Relaxed surfaces of ZrNi4Pt (F-43m)

Miller indices refer to the conventional cell with roughly a = 6.8 Å. A slab's termination, or an adsorbate's site, needn't be the most stable one. Unless it was free, the lattice is the bulk crystal's, which may come from another functional.

A (111) slab (12 Ni, 3 Pt and 3 Zr atoms, net moment 4.4 μB), relaxed in r2SCAN with the first 6 atoms held:
18
Lattice="4.7608 0 0 -2.3804 4.123 0 0 0 25.2083" pbc="T T F"
Pt 0 0 11.387
Ni 2.38 1.374 11.86
Zr 0 2.749 12.359
Ni 1.179 0.681 13.821
Ni 3.581 0.681 13.821
Ni 2.38 2.761 13.821
Pt 2.38 1.374 7.743
Ni 0 2.749 7.902
Zr 0 0 8.499
Ni -1.184 2.065 9.933
Ni 1.184 2.065 9.933
Ni 0 4.116 9.933
Pt 0 2.749 15.247
Ni 0 0 15.769
Zr 2.38 1.374 16.209
Ni 0 1.38 17.667
Ni -1.185 3.433 17.667
Ni 1.185 3.433 17.667

A (111) slab (12 Ni, 3 Pt and 3 Zr atoms, net moment 5.1 μB), relaxed in r2SCAN with the first 6 atoms held:
18
Lattice="4.7608 0 0 -2.3804 4.123 0 0 0 25.1994" pbc="T T F"
Ni 2.38 0.013 11.387
Ni 1.201 2.055 11.387
Ni 3.56 2.055 11.387
Pt 0 0 12.84
Ni 2.38 1.374 13.313
Zr 0 2.749 13.812
Ni 0 1.358 7.579
Ni -1.205 3.444 7.579
Ni 1.205 3.444 7.579
Pt 2.38 1.374 8.845
Ni 0 2.749 9.439
Zr 0 0 9.976
Ni 1.179 0.681 15.282
Ni 3.582 0.681 15.282
Ni 2.38 2.762 15.282
Pt 0 2.749 16.761
Ni 0 0 17.214
Zr 2.38 1.374 17.487

A (110) slab (20 Ni, 5 Pt and 5 Zr atoms, net moment 6.9 μB), relaxed in r2SCAN:
30
Lattice="4.7608 0 0 0 6.7328 0 0 0 26.8802" pbc="T T F"
Ni 0 2.374 7.647
Ni 1.203 4.169 8.715
Ni 3.557 4.169 8.715
Zr 0 0.028 8.829
Pt 2.38 1.762 8.774
Ni 2.38 5.954 9.743
Ni 0 2.573 9.894
Ni 1.2 0.838 11.055
Ni 3.561 0.838 11.055
Zr 2.38 3.384 11.104
Pt 0 5.051 11.061
Ni 2.38 5.897 12.214
Ni 0 2.528 12.272
Pt 2.38 1.668 13.44
Ni 1.18 4.211 13.44
Ni 3.581 4.211 13.44
Zr 0 6.723 13.44
Ni 0 2.528 14.608
Ni 2.38 5.897 14.666
Ni 1.2 0.838 15.825
Ni 3.561 0.838 15.825
Zr 2.38 3.384 15.776
Pt 0 5.051 15.819
Ni 0 2.573 16.986
Ni 2.38 5.954 17.137
Zr 0 0.028 18.051
Pt 2.38 1.762 18.106
Ni 1.203 4.169 18.166
Ni 3.557 4.169 18.166
Ni 0 2.374 19.233

A (311) slab (24 Ni, 6 Pt and 6 Zr atoms, net moment 9 μB), relaxed in r2SCAN with the first 12 atoms held:
36
Lattice="4.7608 0 0 -2.3804 7.8949 0 0 0 26.4211" pbc="T T F"
Ni 2.38 0.731 11.56
Zr 0 4.306 12.324
Ni 2.38 2.864 12.566
Ni -1.201 6.815 12.584
Ni 1.201 6.815 12.584
Pt 0 1.435 12.831
Ni 2.38 5.037 13.59
Zr 2.38 0.718 14.354
Ni 1.179 3.226 14.614
Ni 3.581 3.226 14.614
Ni 2.38 7.171 14.596
Pt 0 5.742 14.861
Ni 0 0.032 7.644
Ni 0 2.081 8.532
Zr 2.38 3.57 8.457
Ni -1.196 6.155 8.522
Ni 1.196 6.155 8.522
Pt 2.38 0.73 8.752
Ni 0 4.32 9.441
Zr 0 0 10.338
Ni 1.196 2.522 10.542
Ni 3.565 2.522 10.542
Ni 0 6.439 10.519
Pt 2.38 5.031 10.81
Ni 0 1.452 15.621
Zr 2.38 5.015 16.313
Ni 0 3.598 16.634
Ni -1.168 7.538 16.637
Ni 1.168 7.538 16.637
Pt 2.38 2.16 17.019
Ni 0 5.741 17.761
Zr 0 1.389 18.257
Ni 1.232 3.95 18.634
Ni 3.528 3.95 18.634
Pt 2.38 6.405 18.68
Ni 0 7.879 18.658

A (100) slab (32 Ni, 8 Pt and 8 Zr atoms, net moment 12 μB), relaxed in r2SCAN:
48
Lattice="6.7328 0 0 0 6.7328 0 0 0 28.4656" pbc="T T F"
Pt 5.05 1.683 7.804
Ni 2.608 0.966 8.338
Ni 0.758 2.4 8.338
Ni 5.766 4.125 8.338
Ni 4.333 5.974 8.338
Zr 3.349 3.384 9.281
Zr 0.017 6.716 9.281
Ni 0.835 4.201 9.931
Ni 2.532 5.898 9.931
Ni 4.176 0.809 10.065
Ni 5.924 2.557 10.065
Pt 1.683 1.683 10.892
Pt 5.05 5.05 10.892
Ni 5.904 0.829 11.725
Ni 4.196 2.537 11.725
Ni 2.519 4.213 11.679
Ni 0.847 5.886 11.679
Zr 0.003 3.369 12.56
Zr 3.364 6.73 12.56
Ni 0.85 0.819 13.378
Ni 2.516 2.548 13.378
Ni 4.185 4.217 13.378
Ni 5.914 5.882 13.378
Pt 5.05 1.683 14.235
Pt 1.683 5.05 14.23
Ni 2.548 0.85 15.088
Ni 0.819 2.516 15.088
Ni 5.882 4.185 15.088
Ni 4.217 5.914 15.088
Zr 6.73 0.003 15.906
Zr 3.369 3.364 15.906
Ni 0.829 4.196 16.741
Ni 2.537 5.904 16.741
Ni 4.213 0.847 16.787
Ni 5.886 2.519 16.787
Pt 1.683 1.683 17.574
Pt 5.05 5.05 17.574
Ni 2.557 4.176 18.401
Ni 0.809 5.924 18.401
Ni 5.898 0.835 18.535
Ni 4.201 2.532 18.535
Zr 3.384 0.017 19.184
Zr 6.716 3.349 19.184
Ni 0.966 0.758 20.127
Ni 2.4 2.608 20.127
Ni 4.125 4.333 20.127
Ni 5.974 5.766 20.127
Pt 1.683 5.05 20.661

A (331) slab (28 Ni, 7 Pt and 7 Zr atoms, net moment 10.6 μB), relaxed in r2SCAN with the first 14 atoms held:
42
Lattice="4.7608 0 0 2.3804 10.3759 0 0 0 25.2348" pbc="T T F"
Ni 4.761 3.287 10.791
Zr 4.761 7.645 10.975
Ni 2.38 0.005 11.542
Ni 3.581 5.18 11.556
Ni 5.94 5.18 11.556
Pt 2.38 2.731 12.134
Ni 2.38 7.109 12.336
Zr 4.761 1.092 12.52
Ni 4.761 3.828 13.087
Ni 3.56 9.003 13.101
Ni 5.962 9.003 13.101
Pt 4.761 6.553 13.678
Ni 2.38 0.556 13.88
Zr 2.38 4.915 14.065
Pt 2.38 1.639 7.78
Ni 2.38 5.853 7.827
Zr 4.761 0.064 8.062
Ni 4.761 2.787 8.401
Ni 3.579 7.852 8.474
Ni 5.942 7.852 8.474
Pt 4.761 5.498 9.062
Ni 4.761 9.797 9.154
Zr 2.38 3.813 9.495
Ni 1.18 1.352 10.035
Ni 3.58 1.352 10.035
Ni 2.38 6.569 9.991
Pt 2.38 9.271 10.597
Ni 1.2 2.455 14.635
Ni 3.561 2.455 14.635
Ni 2.38 7.625 14.664
Pt 0 0.001 15.192
Ni 4.761 4.415 15.401
Zr 4.761 8.733 15.555
Ni 2.38 1.16 16.251
Ni 3.556 6.253 16.266
Ni 5.965 6.253 16.266
Pt 2.38 3.849 16.665
Ni 2.38 8.26 16.916
Zr 4.761 2.189 16.981
Ni 4.761 4.713 17.649
Ni 3.582 10.111 17.659
Ni 5.939 10.111 17.659

A (211) slab (32 Ni, 8 Pt and 8 Zr atoms, net moment 12.2 μB), relaxed in r2SCAN with the first 18 atoms held:
48
Lattice="4.7608 0 0 0 11.6615 0 0 0 25.3263" pbc="T T F"
Ni 1.179 10.199 10.955
Ni 3.581 10.199 10.955
Pt 0 0.972 11.636
Ni 2.38 2.425 11.623
Zr 0 3.887 11.636
Ni 0 8.274 11.636
Ni 1.201 6.312 12.329
Ni 3.56 6.312 12.329
Zr 2.38 0 13.01
Ni 2.38 4.386 13.01
Pt 2.38 8.746 13.01
Ni 0 10.199 12.997
Ni 1.179 2.425 13.703
Ni 3.581 2.425 13.703
Ni 0 0.499 14.384
Pt 0 4.859 14.384
Ni 2.38 6.312 14.372
Zr 0 7.774 14.384
Ni 0 2.267 7.501
Zr 2.38 3.876 7.715
Ni 2.38 8.293 7.681
Pt 2.38 1.077 7.764
Ni 1.198 6.376 8.207
Ni 3.563 6.376 8.207
Ni 0 4.387 8.773
Ni 2.38 10.229 8.828
Pt 0 8.749 8.91
Zr 0 11.62 8.934
Ni 1.18 2.464 9.592
Ni 3.581 2.464 9.592
Ni 0 6.288 10.228
Ni 2.38 0.502 10.29
Pt 2.38 4.868 10.28
Zr 2.38 7.782 10.301
Ni 1.212 10.195 15.065
Ni 3.549 10.195 15.065
Ni 0 2.424 15.739
Zr 2.38 3.87 15.712
Pt 2.38 0.93 15.831
Ni 2.38 8.241 15.903
Ni 1.157 6.297 16.445
Ni 3.604 6.297 16.445
Pt 0 8.74 16.917
Zr 0 11.613 16.96
Ni 0 4.308 17.115
Ni 2.38 10.204 17.12
Ni 1.21 2.353 17.741
Ni 3.551 2.353 17.741

A (210) slab (28 Ni, 7 Pt and 7 Zr atoms, net moment 10.5 μB), relaxed in r2SCAN with the first 15 atoms held:
42
Lattice="6.7328 0 0 -3.3664 7.5275 0 0 0 25.1655" pbc="T T F"
Pt 1.683 0.753 10.891
Ni 0.834 3.384 11.257
Ni 2.533 7.141 11.271
Zr 0 6.022 11.644
Ni 4.2 1.133 12.03
Ni 2.533 4.903 12.016
Pt -1.683 3.764 12.396
Ni 2.533 2.624 12.776
Ni -2.533 6.395 12.762
Zr 0 1.505 13.149
Ni 2.533 0.387 13.522
Ni 0.834 4.144 13.536
Pt 1.683 6.775 13.902
Ni 4.2 1.878 14.268
Ni -0.834 5.635 14.282
Ni 2.524 3.401 7.64
Ni 0.987 7.22 7.609
Pt 4.914 2.257 8.107
Ni 2.554 1.16 8.313
Ni 4.158 4.843 8.297
Zr 0.003 0.029 8.768
Ni 0.768 2.613 8.944
Ni -0.812 6.379 8.937
Pt 1.691 5.263 9.315
Ni -0.813 4.143 9.69
Ni 4.175 0.323 9.784
Zr 3.339 3.018 10.212
Ni -0.839 1.9 10.534
Ni -2.511 5.659 10.502
Zr 3.341 4.51 14.594
Ni -0.845 3.379 15.013
Ni -2.563 7.184 15.02
Pt 1.693 2.248 15.488
Ni 5.868 1.104 15.876
Ni 0.794 4.936 15.871
Zr 0.008 7.517 16.043
Ni 4.147 2.671 16.529
Ni 2.597 6.346 16.543
Pt -1.758 5.249 16.761
Ni 0.963 0.311 17.212
Ni 2.547 4.112 17.185
Zr -0.098 3.07 17.378
